Relaxed point defects in InSb2Zr3Ni3 (Imm2)

Each is one defect in a periodic cell, named by the atoms that it adds and removes. Nearby atoms may have rearranged, and its site needn't be the most stable one. Unless it was free, the lattice is the bulk crystal's, which may come from another functional.

One interstitial H atom (HIn5Ni15Sb10Zr15), relaxed in LDA with the lattice free:
46
Lattice="6.395 -6.3651 -3.0047 12.79 0 -6.0093 8.5266 0 6.0092" pbc="T T T"
Ni 17.041 -6.343 -7.497
Ni 21.286 -6.343 -7.481
Sb 17.077 -4.193 -6.089
Zr 14.921 -2.043 -6.094
Zr 14.888 -6.343 -5.979
Zr 19.172 -6.343 -6.008
Ni 10.632 -4.172 -4.605
Ni 14.962 -4.177 -4.613
Ni 19.186 -4.166 -4.613
H 12.787 -6.343 -4.171
Zr 12.796 -4.437 -3.162
Zr 8.526 -4.278 -3.089
Zr 17.068 -4.267 -3.093
Zr 21.318 -4.275 -3.105
Sb 10.682 -2.127 -3.084
Sb 14.896 -2.132 -3.083
Sb 19.188 -2.12 -3.094
In 10.584 -6.343 -2.983
In 15.013 -6.343 -2.99
In 19.189 -6.343 -3.023
In 23.444 -6.343 -3.015
Ni 12.791 -2.155 -1.608
Ni 4.237 -2.148 -1.6
Ni 8.567 -2.144 -1.608
Ni 17.051 -2.134 -1.598
Ni 21.316 -2.131 -1.601
Ni 17.099 -6.343 -1.472
Ni 21.321 -6.343 -1.513
Ni 12.792 -6.343 -1.431
Zr 6.401 -1.884 -0.157
Sb 8.501 -4.188 -0.078
Sb 12.793 -4.201 -0.09
Sb 17.06 -4.218 -0.081
Sb 21.319 -4.182 -0.109
Zr 10.673 -2.053 -0.088
Zr 14.923 -2.045 -0.1
Zr 19.173 -2.034 -0.084
Zr 10.655 -6.343 0.004
Zr 14.923 -6.343 -0.002
Zr 19.244 -6.343 0.038
Ni 10.656 -4.186 1.407
Ni 14.921 -4.189 1.404
Zr 12.778 -4.286 2.92
Sb 10.665 -2.102 2.924
Sb 14.924 -2.138 2.895
In 14.914 -6.343 2.984
